Relaxed surfaces of Fe3B (I-4)

Miller indices refer to the conventional cell with roughly a = 8.6 Å, c = 4.3 Å. A slab's termination, or an adsorbate's site, needn't be the most stable one. Unless it was free, the lattice is the bulk crystal's, which may come from another functional.

A (110) slab (8 B and 24 Fe atoms, net moment 60 μB), relaxed in r2SCAN:
32
Lattice="4.2676 0 0 2.1338 6.0851 0 0 0 25.068" pbc="T T F"
Fe 4.211 2.85 7.112
Fe 5.297 5.149 7.286
Fe 1.158 0.66 7.519
B 3.161 4.628 7.533
B 3.269 1.092 7.861
Fe 2.1 2.924 8.237
Fe 4.266 4.187 9.396
Fe 2.169 5.443 9.352
Fe 4.28 1.881 9.598
Fe 2.186 0.619 9.677
Fe 2.123 3.128 10.615
B 3.269 5.012 11.083
B 3.126 1.451 11.464
Fe 5.382 5.337 11.585
Fe 1.004 0.962 11.8
Fe 4.21 3.219 11.934
Fe 2.077 2.866 13.134
Fe 3.138 5.123 13.268
Fe 3.248 0.748 13.483
B 5.26 4.634 13.604
B 1.135 1.073 13.985
Fe 4.257 2.957 14.453
Fe 4.32 5.466 15.391
Fe 2.146 4.204 15.47
Fe 4.303 0.642 15.716
Fe 2.132 1.898 15.672
Fe 4.234 3.161 16.831
B 5.402 4.993 17.207
B 1.027 1.457 17.535
Fe 3.291 5.425 17.549
Fe 3.163 0.936 17.782
Fe 2.077 3.236 17.956

A (101) slab (12 B and 36 Fe atoms, net moment 89.8 μB), relaxed in r2SCAN with the first 16 atoms held:
48
Lattice="6.4484 0 0 0.7061 6.4096 0 0 0 25.0577" pbc="T T F"
Fe 0.405 0.117 10.942
Fe 6.083 4.249 10.893
Fe 4.453 0.325 11.435
B 6.096 2.076 11.46
Fe 2.014 4.289 11.742
B 3.128 6.188 11.725
Fe 1.754 1.817 12.003
Fe 4.178 2.749 12.092
B 6.542 5.461 12.582
Fe 4.383 4.921 12.887
Fe 6.584 3.414 13.14
Fe 5.863 1.078 13.412
Fe 3.377 0.912 13.614
Fe 1.957 5.928 13.574
Fe 2.489 3.43 14.059
B 1.367 1.625 14.164
Fe 1.073 5.505 7.159
Fe 1.781 1.263 7.415
Fe 5.84 1.637 7.526
B 1.078 3.261 7.666
Fe 3.725 5.555 7.796
B 3.828 1.125 8.01
Fe 3.129 3.089 8.235
Fe 5.667 3.954 8.285
B 0.647 0.411 8.871
Fe 5.782 6.161 9.005
Fe 1.627 4.727 9.264
Fe 0.849 2.419 9.633
Fe 2.646 0.736 9.759
Fe 4.816 2.143 9.765
Fe 3.917 4.678 10.198
B 2.795 2.868 10.369
Fe 4.673 2.993 14.749
Fe 6.128 5.253 14.733
B 4.698 0.837 15.252
Fe 3.723 5.482 15.281
B 1.716 4.897 15.51
Fe 0.594 3.011 15.593
Fe 0.326 0.527 15.797
Fe 2.804 1.534 15.978
B 5.149 4.2 16.424
Fe 2.985 3.751 16.806
Fe 5.129 2.124 17.049
Fe 5.171 6.21 17.069
Fe 0.587 4.702 17.308
Fe 2.563 6.124 17.492
B 6.3 0.403 17.84
Fe 1.158 2.099 17.787

A (100) slab (12 B and 36 Fe atoms, net moment 90.6 μB), relaxed in r2SCAN:
48
Lattice="4.2676 0 0 0 8.6057 0 0 0 26.6834" pbc="T T F"
Fe 3.232 1.211 7.31
B 1.161 1.764 7.432
Fe 4.24 5.08 7.62
Fe 2.077 3.647 7.785
Fe 1.026 8.356 7.999
Fe 2.124 6.162 8.441
B 3.128 8.187 8.586
Fe 0.002 2.821 8.737
Fe 2.162 1.533 9.383
B 0.985 4.639 9.433
Fe 0.004 6.738 9.595
Fe 3.123 4.539 10.018
Fe 0.007 0.729 10.242
Fe 2.154 7.692 10.438
B 3.278 2.527 10.88
Fe 1.121 3.126 10.991
Fe 1.138 5.507 11.397
B 3.293 6.099 11.51
Fe 2.128 0.892 11.927
Fe 0.012 7.882 12.08
Fe 3.137 4.115 12.384
Fe 4.229 1.853 12.75
B 0.997 3.993 12.977
Fe 2.187 7.04 13.044
Fe 0.053 5.869 13.639
B 3.131 0.31 13.706
Fe 2.096 2.45 13.933
Fe 1.004 0.188 14.299
Fe 2.146 5.027 14.603
Fe 4.262 3.411 14.756
B 1.159 6.81 15.174
Fe 3.272 7.402 15.286
Fe 3.255 1.177 15.693
B 1.144 1.776 15.803
Fe 0.02 5.217 16.246
Fe 2.141 3.573 16.441
Fe 0.989 8.369 16.665
Fe 2.138 6.171 17.088
Fe 0.028 2.77 17.3
B 3.118 8.269 17.25
Fe 2.136 1.482 17.946
B 0.995 4.721 18.097
Fe 4.258 6.746 18.243
Fe 3.16 4.552 18.685
Fe 4.21 0.656 18.898
Fe 2.106 7.829 19.063
B 3.295 2.538 19.251
Fe 1.098 3.092 19.374

A (112) slab (24 B and 72 Fe atoms, net moment 179.5 μB), relaxed in r2SCAN with the first 34 atoms held:
96
Lattice="6.4484 0 0 0 12.1703 0 0 0 25.8105" pbc="T T F"
Fe 5.878 8.932 10.686
Fe 0.602 3.238 11.097
B 4.684 1.049 11.525
B 5.13 4.615 11.527
Fe 1.783 9.236 11.553
Fe 5.441 11.197 11.648
Fe 5.157 6.8 11.678
Fe 2.766 1.887 11.914
Fe 2.671 6.706 11.922
Fe 2.971 4.199 11.986
Fe 0.342 0.973 12.122
Fe 3.04 11.549 12.052
B 0.661 7.555 12.221
Fe 0.545 5.37 12.322
Fe 3.965 9.019 12.318
B 1.01 11.122 12.498
Fe 5.172 2.847 12.7
Fe 6.344 9.323 13.111
B 3.978 7.134 13.539
B 4.424 10.7 13.54
Fe 1.077 3.151 13.566
Fe 4.451 0.715 13.692
Fe 4.735 5.112 13.662
Fe 1.965 0.621 13.936
Fe 2.06 7.972 13.927
Fe 2.265 10.284 13.999
Fe 2.334 5.464 14.065
Fe 6.084 7.058 14.135
B 6.403 1.47 14.234
Fe 3.258 2.934 14.331
Fe 6.287 11.455 14.336
B 0.304 5.037 14.512
Fe 4.466 8.932 14.713
Fe 5.638 3.238 15.124
Fe 2.139 3.382 7.076
Fe 3.109 9.285 7.537
B 6.067 0.959 7.624
B 0.14 4.82 7.626
Fe 4.059 6.805 7.823
Fe 0.107 6.957 7.809
Fe 0.388 11.197 7.789
Fe 4.214 1.969 7.903
Fe 4.481 4.349 7.895
Fe 4.471 11.604 7.973
Fe 1.709 1.019 8.171
B 2.068 7.501 8.257
Fe 5.302 9.071 8.309
Fe 0.113 2.882 8.408
Fe 1.964 5.372 8.387
B 2.409 11.154 8.45
Fe 1.256 9.304 8.997
Fe 2.481 3.15 9.486
B 5.359 7.154 9.548
B 5.789 10.729 9.556
Fe 5.889 0.776 9.701
Fe 6.163 5.105 9.701
Fe 3.405 0.611 9.885
Fe 3.445 7.959 9.893
Fe 3.765 5.473 10.032
Fe 3.646 10.277 9.951
Fe 1.052 7.044 10.154
B 1.386 1.465 10.257
Fe 4.695 2.948 10.268
Fe 1.265 11.447 10.304
B 1.73 5.029 10.515
B 3.289 1.06 15.523
B 3.735 4.592 15.52
Fe 0.38 9.265 15.588
Fe 3.735 6.792 15.674
Fe 4.042 11.168 15.685
Fe 1.367 1.904 15.976
Fe 1.526 4.213 16.049
Fe 1.261 6.709 15.991
Fe 5.41 0.969 16.105
Fe 1.633 11.565 16.098
B 5.68 7.617 16.205
Fe 5.594 5.4 16.274
Fe 2.583 9.004 16.396
B 6.064 11.121 16.51
Fe 3.794 2.867 16.809
Fe 4.959 9.37 17.256
Fe 3.039 0.662 17.592
Fe 3.254 5.094 17.57
B 3.067 10.699 17.604
Fe 6.048 3.189 17.691
B 2.59 7.057 17.659
Fe 0.638 8.014 17.889
Fe 0.471 0.799 18.014
Fe 4.74 7.028 18.048
B 4.885 1.489 18.096
Fe 0.917 10.41 18.052
Fe 0.864 5.46 18.226
Fe 1.899 2.996 18.325
B 5.263 5.056 18.267
Fe 4.937 11.548 18.279
Fe 2.991 8.852 18.739

A (310) slab (16 B and 48 Fe atoms, net moment 120.4 μB), relaxed in r2SCAN with the first 24 atoms held:
64
Lattice="4.2676 0 0 2.1338 13.6068 0 0 0 24.7527" pbc="T T F"
Fe 3.262 1.075 10.445
Fe 2.141 5.067 10.641
Fe 4.221 10.783 10.612
B 1.14 1.595 10.74
B 3.128 9.01 11.02
Fe 3.14 13.056 10.969
Fe 5.274 8.715 11.541
B 5.261 12.761 11.489
B 1.14 6.569 11.769
Fe 2.141 3.097 11.869
Fe 2.087 10.988 11.898
Fe 3.262 7.089 12.065
Fe 4.26 4.696 12.24
Fe 4.314 2.004 12.513
Fe 2.181 0.718 12.718
Fe 4.26 11.632 12.991
Fe 3.262 9.239 13.166
Fe 2.087 5.34 13.333
Fe 2.141 13.231 13.362
B 5.408 9.759 13.461
B 0.994 3.567 13.741
Fe 5.274 7.613 13.69
B 3.128 7.318 14.211
Fe 3.14 3.272 14.262
Fe 4.406 12.954 7.204
Fe 2.257 11.595 7.297
Fe 2.236 8.854 7.538
Fe 4.219 2.669 7.945
Fe 1.148 6.524 7.911
Fe 4.37 10.578 7.971
B 3.291 7.003 8.097
Fe 3.129 4.952 8.317
B 3.051 0.92 8.382
B 1 4.538 8.649
Fe 0.93 0.564 8.775
Fe 2.11 2.797 9.127
Fe 4.287 8.545 9.107
B 3.265 12.022 9.076
Fe 5.391 12.548 9.333
Fe 2.157 10.106 9.48
Fe 2.189 7.459 9.836
Fe 4.307 6.138 10.03
Fe 4.271 3.457 10.244
B 3.296 1.131 14.473
Fe 4.218 5.539 14.606
Fe 2.115 11.289 14.629
Fe 1.155 1.71 14.727
Fe 4.275 12.888 14.975
Fe 4.302 10.19 15.199
Fe 2.189 8.866 15.367
Fe 2.128 6.166 15.775
Fe 1.042 3.773 16.055
B 3.179 4.309 16.108
Fe 4.265 7.773 16.144
Fe 2.137 13.576 16.095
Fe 3.168 2.193 16.422
B 5.271 11.835 16.578
B 1.008 1.804 16.801
Fe 3.128 11.421 16.913
B 3.286 9.366 17.113
Fe 4.25 5.75 17.211
Fe 2.116 0.074 17.278
Fe 5.4 9.85 17.299
Fe 2.171 7.592 17.623

A (001) slab (20 B and 60 Fe atoms, net moment 149.5 μB), relaxed in r2SCAN:
80
Lattice="8.6057 0 0 0 8.6057 0 0 0 24.9309" pbc="T T F"
Fe 1.14 0.261 7.263
B 8.167 1.692 7.33
B 0.438 6.914 7.33
Fe 7.466 8.345 7.263
Fe 1.414 2.519 8.071
Fe 7.191 6.087 8.071
Fe 3.562 0.958 8.188
Fe 6.137 1.546 8.175
Fe 7.719 3.528 8.211
Fe 0.887 5.078 8.211
Fe 2.468 7.06 8.175
Fe 5.043 7.648 8.188
B 1.801 0.3 9.232
B 6.805 8.306 9.232
B 4.625 2.548 9.325
Fe 3.106 4.091 9.268
Fe 5.5 4.515 9.268
B 3.981 6.058 9.325
Fe 8.389 1.198 9.384
Fe 0.216 7.407 9.384
Fe 2.738 1.866 10.249
Fe 5.868 6.739 10.249
Fe 5.195 0.751 10.324
Fe 0.758 3.423 10.308
Fe 7.847 5.183 10.308
Fe 3.411 7.854 10.324
Fe 6.738 2.732 10.361
Fe 1.868 5.873 10.361
Fe 1.2 0.188 11.372
Fe 4.473 3.105 11.448
B 2.522 4.021 11.357
B 6.083 4.585 11.357
Fe 4.133 5.5 11.448
Fe 7.406 8.418 11.372
B 8.303 1.795 11.481
B 0.303 6.81 11.481
Fe 1.59 2.454 12.417
Fe 7.016 6.152 12.417
Fe 3.562 0.884 12.451
Fe 6.152 1.59 12.514
Fe 7.722 3.562 12.479
Fe 0.884 5.043 12.479
Fe 2.454 7.016 12.514
Fe 5.043 7.722 12.451
B 1.795 0.303 13.45
Fe 3.105 4.133 13.483
Fe 5.5 4.473 13.483
B 6.81 8.303 13.45
Fe 8.418 1.2 13.559
B 4.585 2.522 13.574
B 4.021 6.083 13.574
Fe 0.188 7.406 13.559
Fe 5.183 0.758 14.623
Fe 2.732 1.868 14.569
Fe 0.751 3.411 14.607
Fe 7.854 5.195 14.607
Fe 5.873 6.738 14.569
Fe 3.423 7.847 14.623
Fe 6.739 2.738 14.682
Fe 1.866 5.868 14.682
Fe 1.198 0.216 15.547
Fe 7.407 8.389 15.547
B 2.548 3.981 15.606
B 6.058 4.625 15.606
B 8.306 1.801 15.699
Fe 4.515 3.106 15.663
Fe 4.091 5.5 15.663
B 0.3 6.805 15.699
Fe 3.528 0.887 16.72
Fe 7.648 3.562 16.743
Fe 0.958 5.043 16.743
Fe 5.078 7.719 16.72
Fe 1.546 2.468 16.756
Fe 7.06 6.137 16.756
Fe 6.087 1.414 16.86
Fe 2.519 7.191 16.86
B 1.692 0.438 17.601
B 6.914 8.167 17.601
Fe 8.345 1.14 17.667
Fe 0.261 7.466 17.667

A (321) slab (20 B and 60 Fe atoms, net moment 151.1 μB), relaxed in r2SCAN with the first 27 atoms held:
80
Lattice="6.4484 0 0 2.918 11.7641 0 0 0 24.0487" pbc="T T F"
Fe 5.622 10.46 10.203
Fe 3.959 5.86 10.27
B 1.318 3.402 10.495
Fe 6.313 6.76 10.458
B 3.669 9.605 10.569
Fe 5.903 2.331 10.729
Fe 3.282 11.67 11.236
B 4.732 4.076 11.394
B 2.471 0.378 11.609
Fe 4.435 7.929 11.622
Fe 6.814 8.765 11.771
Fe 6.75 4.764 11.898
Fe 2.702 4.237 11.991
Fe 2.065 6.671 11.984
Fe 3.777 1.982 12.08
Fe 7.306 11.375 12.125
Fe 1.292 2.143 12.286
Fe 2.547 9.307 12.353
Fe 4.901 10.206 12.541
B 6.355 6.849 12.578
B 5.788 1.288 12.652
Fe 4.491 5.778 12.812
Fe 5.4 3.353 13.319
B 3.32 7.523 13.478
B 1.058 3.824 13.693
Fe 3.022 11.375 13.705
Fe 2.484 0.447 13.854
Fe 6.164 4.751 7.238
Fe 0.876 0.97 7.468
Fe 3.233 1.867 7.62
B 1.752 5.344 7.564
B 3.91 8.935 7.558
Fe 7.753 11.643 7.744
Fe 8.37 9.115 7.821
Fe 5.985 9.78 7.822
Fe 3.683 4.503 7.906
Fe 3.095 6.893 7.866
Fe 6.97 7.016 8.108
Fe 5.455 2.4 8.271
Fe 1.416 3.376 8.301
B 5.584 11.749 8.333
B 5.034 6.138 8.459
Fe 3.728 10.635 8.651
Fe 4.79 8.151 9.128
B 6.121 0.588 9.327
Fe 5.866 4.477 9.548
B 6.823 8.696 9.486
Fe 1.781 5.342 9.719
Fe 1.659 1.319 9.756
Fe 4.079 0.774 9.887
Fe 3.492 3.24 9.883
Fe 2.298 7.937 10.007
Fe 8.099 10.309 9.988
Fe 5.348 8.197 13.987
Fe 7.773 7.674 14.139
Fe 7.093 10.097 14.076
Fe 2.364 5.415 14.171
Fe 2.968 3.021 14.276
Fe 4.652 1.003 14.444
Fe 6.319 5.58 14.392
Fe 0.564 1.868 14.556
B 4.366 4.688 14.709
B 4.942 10.326 14.664
Fe 3.122 9.303 14.892
Fe 4.034 6.734 15.41
B 8.314 10.911 15.59
B 6.149 7.273 15.785
Fe 5.107 3.04 15.859
Fe 1.069 3.843 15.891
Fe 6.28 11.195 16.087
Fe 3.85 11.636 16.076
Fe 7.472 8.935 16.233
Fe 2.66 1.803 16.312
B 2.812 7.948 16.347
Fe 7.985 6.364 16.372
Fe 4.974 8.991 16.352
Fe 3.249 4.518 16.512
B 0.51 1.953 16.586
Fe 5.634 5.372 16.679
Fe 5.202 0.868 16.868
